Relaxed structures: P21/m NbSe3(001) on F-43m ZnSe(110)

2 cells of NbSe3(001) on 3 of ZnSe(110), with [010] along [1-1-2]; the film is strained by −1.1% and −3.0% in the plane and +1.9% along its normal. The learned potential PET-MAD placed the film on the substrate, for up to three pairs of terminations. DFT then relaxed up to 6 Å on each side of the interface, with the rest of the substrate held and the rest of the film rigid, and the same atoms of each slab alone.

The interface (12 Nb, 66 Se and 30 Zn atoms), relaxed in r2SCAN+rVV10:
108
Lattice="3.9914 5.6447 0 -7.9828 5.6447 0 0 0 48" pbc="T T F"
Se -3.995 4.356 6.725
Se -0.003 4.356 6.725
Se -3.995 10.001 6.725
Zn -2 3.236 7.358
Zn 1.991 3.236 7.358
Zn -2 8.88 7.358
Zn -3.991 5.633 8.794
Zn 0.001 5.633 8.794
Zn -3.991 11.277 8.794
Se -5.988 7.052 8.895
Se -1.996 7.052 8.895
Se 1.995 7.052 8.895
Zn -1.994 2.833 10.894
Zn 1.997 2.833 10.894
Se -3.991 4.252 10.85
Se 0 4.252 10.85
Zn -1.994 8.478 10.894
Se -3.991 9.897 10.85
Zn 0 0 12.864
Se -1.996 1.411 12.864
Zn -3.991 5.645 12.864
Zn 0 5.645 12.864
Se -5.987 7.056 12.864
Se -1.996 7.056 12.864
Zn -1.996 2.822 14.859
Zn 1.996 2.822 14.859
Se -3.991 4.234 14.859
Se 0 4.234 14.859
Zn -1.996 8.467 14.859
Se -3.991 9.878 14.859
Zn 0 0 16.855
Se -1.996 1.411 16.855
Zn -3.991 5.645 16.855
Zn 0 5.645 16.855
Se -5.987 7.056 16.855
Se -1.996 7.056 16.855
Zn -1.996 2.822 18.851
Zn 1.996 2.822 18.851
Se -3.991 4.234 18.851
Se 0 4.234 18.851
Zn -1.996 8.467 18.851
Se -3.991 9.878 18.851
Se -1.999 1.418 20.841
Zn -4.007 5.665 20.814
Zn -0.014 5.664 20.819
Zn 3.986 5.641 20.855
Se -6.002 7.075 20.862
Se -2.011 7.083 20.872
Se -4.015 4.21 22.787
Se -0.008 4.238 22.813
Zn -1.992 2.811 22.857
Zn 1.996 2.828 22.892
Zn -2.053 8.475 22.924
Se -4.024 9.916 22.88
Zn -4.014 6.014 24.334
Zn -0.025 6.057 24.355
Zn -0.141 0.141 24.813
Se -2.06 1.612 24.932
Se -6.038 7.11 24.906
Se -2.036 7.162 24.984
Se -3.857 10.088 26.933
Se -5.353 6.884 27.854
Se -0.192 3.214 27.985
Se 1.667 6.121 28.054
Se -3.616 3.509 28.293
Se -1.658 6.357 28.333
Nb 0.171 0.685 28.728
Nb 2.314 3.729 28.719
Nb -1.743 4.297 29.998
Nb 0.223 7.149 30.035
Se -5.794 7.183 30.223
Se -3.812 9.995 30.315
Se -4.34 4.037 30.458
Se -2.34 6.821 30.521
Se -1.286 1.846 30.809
Se 0.722 4.686 30.808
Se -1.907 4.418 32.756
Se 0.088 7.24 32.756
Se 0.998 2.376 33.223
Se 2.993 5.198 33.223
Se -5.678 5.008 33.408
Se -3.683 7.831 33.408
Nb -1.54 2.065 33.859
Nb 0.456 4.887 33.859
Nb -5.424 6.937 35.181
Nb -3.428 9.76 35.181
Se -1.252 3.965 35.623
Se -4.828 4.411 35.624
Se 0.744 6.787 35.623
Se -2.832 7.234 35.624
Se 0.065 0.923 35.95
Se 2.061 3.745 35.95
Se -5.383 6.9 37.912
Se -3.388 9.722 37.912
Se -4.001 3.812 38.137
Se -2.005 6.634 38.137
Se -0.477 3.431 38.33
Se 1.519 6.254 38.33
Nb 0.125 0.887 38.719
Nb 2.121 3.709 38.719
Nb -3.733 5.742 39.88
Nb -1.737 8.564 39.88
Se 0.383 2.821 40.494
Se 2.378 5.644 40.494
Se -6.264 5.409 40.653
Se -4.268 8.231 40.653
Se -3.715 3.611 41.302
Se -1.719 6.433 41.302

The strained slab of P21/m NbSe3(001) alone (12 Nb and 36 Se atoms), relaxed in r2SCAN+rVV10:
48
Lattice="3.9914 5.6447 0 -7.9828 5.6447 0 0 0 28" pbc="T T F"
Se -3.95 10.098 6.79
Se -5.36 6.861 7.728
Se -0.215 3.222 7.836
Se 1.608 6.167 7.837
Se -3.647 3.534 8.145
Se -1.654 6.353 8.145
Nb 0.111 0.673 8.518
Nb 2.298 3.765 8.518
Nb -1.767 4.319 9.832
Nb 0.19 7.169 9.865
Se -5.86 7.214 10.021
Se -3.888 10.053 10.186
Se -4.366 4.058 10.307
Se -2.386 6.858 10.308
Se -1.327 1.868 10.641
Se 0.69 4.72 10.641
Se -1.937 4.436 12.58
Se 0.058 7.258 12.58
Se 0.968 2.394 13.047
Se 2.963 5.216 13.047
Se -5.709 5.026 13.233
Se -3.713 7.848 13.233
Nb -1.57 2.083 13.683
Nb 0.426 4.905 13.683
Nb -5.454 6.955 15.005
Nb -3.458 9.777 15.005
Se -1.282 3.983 15.447
Se -4.858 4.429 15.448
Se 0.714 6.805 15.447
Se -2.862 7.251 15.448
Se 0.035 0.94 15.774
Se 2.031 3.763 15.774
Se -5.413 6.917 17.736
Se -3.418 9.74 17.736
Se -4.031 3.829 17.961
Se -2.035 6.652 17.961
Se -0.507 3.449 18.154
Se 1.489 6.271 18.154
Nb 0.095 0.904 18.543
Nb 2.091 3.727 18.543
Nb -3.763 5.759 19.704
Nb -1.767 8.582 19.704
Se 0.353 2.839 20.318
Se 2.348 5.661 20.318
Se -6.294 5.426 20.477
Se -4.298 8.249 20.477
Se -3.745 3.629 21.126
Se -1.749 6.451 21.126

The interface (12 Nb, 66 Se and 30 Zn atoms), relaxed in r2SCAN+rVV10:
108
Lattice="3.9914 5.6447 0 -7.9828 5.6447 0 0 0 48" pbc="T T F"
Se -3.995 4.356 7.047
Se -0.003 4.356 7.047
Se -3.995 10.001 7.047
Zn -2 3.236 7.679
Zn 1.991 3.236 7.679
Zn -2 8.88 7.679
Zn -3.991 5.633 9.116
Zn 0.001 5.633 9.116
Zn -3.991 11.277 9.116
Se -5.988 7.052 9.217
Se -1.996 7.052 9.217
Se 1.995 7.052 9.217
Zn -1.994 2.833 11.215
Zn 1.997 2.833 11.215
Se -3.991 4.252 11.172
Se 0 4.252 11.172
Zn -1.994 8.478 11.215
Se -3.991 9.897 11.172
Zn 0 0 13.185
Se -1.996 1.411 13.185
Zn -3.991 5.645 13.185
Zn 0 5.645 13.185
Se -5.987 7.056 13.185
Se -1.996 7.056 13.185
Zn -1.996 2.822 15.181
Zn 1.996 2.822 15.181
Se -3.991 4.234 15.181
Se 0 4.234 15.181
Zn -1.996 8.467 15.181
Se -3.991 9.878 15.181
Zn 0 0 17.176
Se -1.996 1.411 17.176
Zn -3.991 5.645 17.176
Zn 0 5.645 17.176
Se -5.987 7.056 17.176
Se -1.996 7.056 17.176
Zn -1.996 2.822 19.172
Zn 1.996 2.822 19.172
Se -3.991 4.234 19.172
Se 0 4.234 19.172
Zn -1.996 8.467 19.172
Se -3.991 9.878 19.172
Zn -7.975 5.648 21.148
Se -1.981 7.037 21.145
Se -1.986 1.425 21.189
Zn -3.974 5.614 21.196
Zn 0.023 5.638 21.152
Se -5.964 7.042 21.17
Se 0.044 4.162 23.114
Se -3.958 9.833 23.123
Zn -1.991 2.794 23.248
Se -3.977 4.219 23.222
Zn -5.936 8.386 23.222
Zn -1.956 8.422 23.157
Zn 0.058 0.352 24.67
Zn 0.094 5.944 24.687
Zn -4.005 5.784 25.095
Se -1.948 7.046 25.131
Se -1.938 1.475 25.296
Se -5.973 7.169 25.305
Se -4.233 5.189 27.764
Se -2.333 8.112 28.019
Se -1.654 3.347 28.404
Se 0.312 6.151 28.408
Se -0.323 0.264 28.545
Se 1.686 3.079 28.558
Nb -4.151 2.984 29.213
Nb -2.183 5.808 29.218
Nb -0.054 2.191 30.32
Nb 1.936 5.008 30.325
Se -7.452 5.296 30.735
Se -5.456 8.122 30.756
Se -3.921 4.924 30.936
Se -1.901 7.728 30.962
Se -2.533 1.821 31.16
Se -0.538 4.644 31.167
Se -0.008 2.138 33.122
Se 1.988 4.96 33.122
Se -3.082 4.326 33.434
Se -1.086 7.148 33.434
Se -4.691 7.55 33.456
Se -2.695 10.372 33.456
Nb -2.494 1.786 33.889
Nb -0.499 4.609 33.889
Nb -6.387 6.637 35.22
Nb -4.391 9.46 35.22
Se -2.226 3.718 35.661
Se -0.23 6.54 35.661
Se -0.947 0.673 35.851
Se 1.049 3.496 35.851
Se -4.034 7.068 36.313
Se -2.038 9.891 36.313
Se -6.589 6.761 38.12
Se -4.594 9.583 38.12
Se -0.008 4.231 38.413
Se 1.988 7.053 38.413
Se -3.594 4.645 38.611
Se -1.598 7.468 38.611
Nb -4.188 7.181 39.041
Nb -2.192 10.003 39.041
Nb -0.059 2.146 40.033
Nb 1.937 4.969 40.033
Se -0.519 4.589 40.831
Se -4.335 5.168 40.76
Se 1.477 7.412 40.831
Se -2.339 7.991 40.76
Se -5.693 8.25 41.091
Se -3.697 11.072 41.091

The strained slab of P21/m NbSe3(001) alone (12 Nb and 36 Se atoms), relaxed in r2SCAN+rVV10:
48
Lattice="3.9914 5.6447 0 -7.9828 5.6447 0 0 0 26.88" pbc="T T F"
Se -4.177 4.911 6.806
Se -2.181 7.733 6.806
Se -1.59 3.08 7.405
Se 0.406 5.903 7.405
Se 1.73 2.849 7.572
Se 3.726 5.672 7.572
Nb -2.112 5.566 8.178
Nb -0.116 8.389 8.178
Nb 0.002 1.953 9.338
Nb 1.998 4.775 9.338
Se -5.399 7.886 9.773
Se -3.403 10.709 9.773
Se -3.848 4.677 9.934
Se -1.852 7.499 9.934
Se -0.489 4.417 10.166
Se 1.507 7.24 10.166
Se 0.034 1.929 12.122
Se 2.03 4.751 12.122
Se -3.04 4.117 12.435
Se -1.044 6.939 12.435
Se -4.649 7.341 12.457
Se -2.654 10.163 12.457
Nb -0.457 4.4 12.89
Nb 1.539 7.222 12.89
Nb -6.346 6.428 14.22
Nb -4.35 9.251 14.22
Se -2.184 3.509 14.662
Se -0.189 6.331 14.662
Se 1.091 3.287 14.852
Se 3.086 6.109 14.852
Se -3.992 6.859 15.314
Se -1.997 9.682 15.314
Se -6.548 6.552 17.121
Se -4.552 9.374 17.121
Se 0.034 4.021 17.413
Se 2.03 6.844 17.413
Se -3.552 4.436 17.612
Se -1.557 7.259 17.612
Nb -4.146 6.972 18.042
Nb -2.151 9.794 18.042
Nb -0.018 1.937 19.034
Nb 1.978 4.76 19.034
Se -0.477 4.38 19.832
Se -4.293 4.959 19.761
Se 1.518 7.203 19.832
Se -2.297 7.782 19.761
Se -5.651 8.041 20.092
Se -3.656 10.863 20.092
